Relaxed structures: R-3m Sr2NBr(0001) on R-3c Al2O3(0001)

4 cells of Sr2NBr(0001) on 3 of Al2O3(0001), with [2-1-10] along [10-10]; the film is strained by +4.8% and +4.8% in the plane and −2.8% along its normal. The learned potential PET-MAD placed the film on the substrate, for up to three pairs of terminations. DFT then relaxed up to 6 Å on each side of the interface, with the rest of the substrate held and the rest of the film rigid, and the same atoms of each slab alone.

The interface (48 Al, 12 Br, 12 N, 72 O and 24 Sr atoms), relaxed in r2SCAN+rVV10:
168
Lattice="0 8.2256 0 -7.1236 -4.1128 0 0 0 51.84" pbc="T T F"
Al -2.374 -1.37 6.515
Al -4.748 2.742 6.515
Al 0.001 2.742 6.515
O -6.32 -2.845 6.708
O -4.053 -1.332 6.707
O -6.249 0.062 6.708
O -1.5 0.062 6.708
O -3.945 1.268 6.708
O -6.427 2.781 6.707
O -1.678 2.781 6.707
O -3.874 4.175 6.708
O -1.571 5.381 6.708
Al -2.374 1.37 7.59
Al -4.749 5.483 7.59
Al 0 5.483 7.59
Al -4.749 0 7.854
Al 0 0 7.854
Al -2.374 4.112 7.854
O -5.489 -1.463 8.854
O -3.112 0.089 8.854
O -5.646 1.371 8.855
O -0.896 1.371 8.855
O -3.115 2.649 8.854
O -5.486 4.202 8.854
O -0.737 4.202 8.854
O -3.271 5.484 8.855
O -0.74 6.762 8.854
Al -4.749 2.741 9.729
Al 0 2.741 9.729
Al -2.374 6.854 9.729
Al -4.749 -2.742 10.186
Al -2.375 1.371 10.186
Al 0 5.484 10.186
O -6.396 -2.631 11.032
O -3.829 -1.371 11.032
O -6.396 -0.111 11.032
O -1.647 -0.111 11.032
O -4.022 1.482 11.032
O -6.203 2.742 11.032
O -1.454 2.742 11.032
O -4.022 4.001 11.032
O -1.647 5.595 11.032
Al -4.749 0 11.87
Al 0 0 11.87
Al -2.374 4.113 11.87
Al -2.374 -1.371 12.352
Al -4.749 2.742 12.352
Al 0 2.742 12.352
O -5.476 -1.259 13.19
O -3.295 0 13.19
O -5.476 1.26 13.19
O -0.727 1.259 13.19
O -3.102 2.853 13.19
O -5.669 4.113 13.19
O -0.92 4.113 13.19
O -3.102 5.372 13.19
O -0.727 6.966 13.19
Al -4.749 -2.742 14.028
Al -2.374 1.371 14.028
Al 0 5.484 14.028
Al -4.749 0 14.511
Al 0 0 14.511
Al -2.374 4.113 14.511
O -6.203 -2.742 15.349
O -4.022 -1.482 15.349
O -6.396 0.111 15.349
O -1.647 0.111 15.349
O -3.829 1.371 15.349
O -6.396 2.63 15.349
O -1.647 2.631 15.349
O -4.022 4.224 15.349
O -1.454 5.484 15.349
Al -2.374 -1.371 16.187
Al -4.749 2.742 16.187
Al 0 2.742 16.187
Al -4.749 -2.742 16.67
Al -2.374 1.371 16.67
Al 0 5.484 16.67
O -5.669 -1.371 17.508
O -3.102 -0.111 17.508
O -5.476 1.482 17.508
O -0.727 1.482 17.508
O -3.295 2.742 17.508
O -5.476 4.001 17.508
O -0.727 4.001 17.508
O -3.102 5.595 17.508
O -0.92 6.855 17.508
Al -4.759 -0.018 18.362
Al -0.006 0.017 18.371
Al -2.358 4.113 18.354
Al -4.75 2.737 18.75
Al -2.372 -1.367 18.831
Al -0.001 2.745 18.83
O -6.39 -2.842 19.677
O -4.02 -1.257 19.663
O -6.217 0.006 19.667
O -1.459 0.01 19.699
O -4.021 1.337 19.745
O -6.333 2.824 19.738
O -1.643 2.832 19.676
O -3.894 4.065 19.714
O -1.634 5.376 19.658
Al -4.766 -2.724 20.688
Al -2.344 1.378 20.737
Al -0.011 5.467 20.704
Al -2.36 4.107 20.948
Al -4.745 -0.011 20.968
Al -0.011 0.022 20.999
Al -4.75 2.739 21.502
O -3.248 5.433 21.741
O -5.447 -1.415 21.816
O -3.162 0.086 21.841
O -5.627 1.303 21.823
O -3.07 2.707 21.835
O -5.549 4.215 21.832
O -0.809 4.216 21.82
O -0.718 6.819 21.838
O -0.848 1.347 21.893
Al -7.098 -1.328 22.187
Al -2.388 6.829 22.158
Br -6.565 -0.459 24.629
Br -2.775 6.101 24.637
Sr -4.124 -0.276 26.579
Sr -4.019 3.943 26.592
Sr -0.497 5.856 26.578
Sr -0.509 1.798 26.683
N -5.258 -2.323 27.922
N -1.683 -0.236 27.934
N -5.232 1.842 27.852
N -1.703 3.85 27.921
Sr -6.443 -0.256 29.199
Sr -2.897 1.804 29.175
Sr -6.432 3.845 29.175
Sr -2.865 5.941 29.192
Br -4.063 -0.249 31.425
Br -0.501 1.808 31.425
Br -4.063 3.864 31.425
Br -0.501 5.921 31.425
Sr -5.249 -2.303 33.668
Sr -1.688 -0.247 33.668
Sr -5.249 1.81 33.668
Sr -1.688 3.866 33.668
N -6.436 -0.245 34.965
N -2.875 1.812 34.965
N -6.436 3.868 34.965
N -2.875 5.924 34.965
Sr -4.061 -0.246 36.261
Sr -0.5 1.811 36.261
Sr -4.061 3.867 36.261
Sr -0.5 5.923 36.261
Br -5.25 -2.305 38.504
Br -1.688 -0.249 38.504
Br -5.25 1.808 38.504
Br -1.688 3.864 38.504
Sr -6.448 -0.269 40.741
Sr -2.886 5.9 40.741
Sr -2.856 1.836 40.782
Sr -6.418 3.893 40.782
N -4.054 -0.233 42.011
N -0.493 5.936 42.011
N -0.513 1.786 42.06
N -4.074 3.842 42.06
Sr -1.718 -0.31 43.288
Sr -5.28 1.746 43.288
Sr -5.197 -2.214 43.415
Sr -1.635 3.955 43.415
Br -6.401 -0.184 45.408
Br -2.84 5.985 45.408

The strained slab of R-3m Sr2NBr(0001) alone (12 Br, 12 N and 24 Sr atoms), relaxed in r2SCAN+rVV10:
48
Lattice="0 8.2256 0 -7.1236 -4.1128 0 0 0 34.56" pbc="T T F"
Br -6.457 -0.299 6.836
Br -2.901 5.86 6.839
Sr -4.102 -0.333 8.834
Sr -0.536 5.835 8.835
Sr -0.447 1.872 8.953
Sr -4.009 3.928 8.954
N -5.245 -2.312 10.235
N -1.662 -0.219 10.184
N -5.226 1.835 10.183
N -1.682 3.856 10.234
Sr -6.412 -0.222 11.505
Sr -2.877 1.785 11.464
Sr -6.439 3.842 11.465
Sr -2.849 5.95 11.505
Br -4.05 -0.241 13.741
Br -0.488 1.815 13.741
Br -4.05 3.871 13.741
Br -0.488 5.928 13.741
Sr -5.237 -2.296 15.984
Sr -1.675 -0.24 15.984
Sr -5.237 1.817 15.984
Sr -1.675 3.873 15.984
N -6.424 -0.238 17.28
N -2.862 1.819 17.28
N -6.424 3.875 17.28
N -2.862 5.932 17.28
Sr -4.049 -0.239 18.577
Sr -0.487 1.818 18.577
Sr -4.049 3.874 18.577
Sr -0.487 5.931 18.577
Br -5.237 -2.298 20.819
Br -1.675 -0.241 20.819
Br -5.237 1.815 20.819
Br -1.675 3.871 20.819
Sr -6.436 -0.262 23.057
Sr -2.844 1.844 23.098
Sr -6.405 3.9 23.098
Sr -2.874 5.908 23.057
N -4.042 -0.226 24.327
N -0.48 5.943 24.327
N -0.5 1.793 24.376
N -4.062 3.849 24.376
Sr -1.706 -0.303 25.604
Sr -5.267 1.754 25.604
Sr -5.184 -2.207 25.731
Sr -1.622 3.962 25.731
Br -6.389 -0.176 27.724
Br -2.827 5.993 27.724
